Relaxed crystal structures

KNbO2 (P63/mmc), relaxed in PBE:
{"group": "P6_3/mmc", "cell": {"a": 3.034, "c": 12.953}, "sites": [["K", "2a", 0, 0, 0], ["Nb", "2d", "2/3", "1/3", 0.25], ["O", "4f", "1/3", "2/3", 0.1508]]}
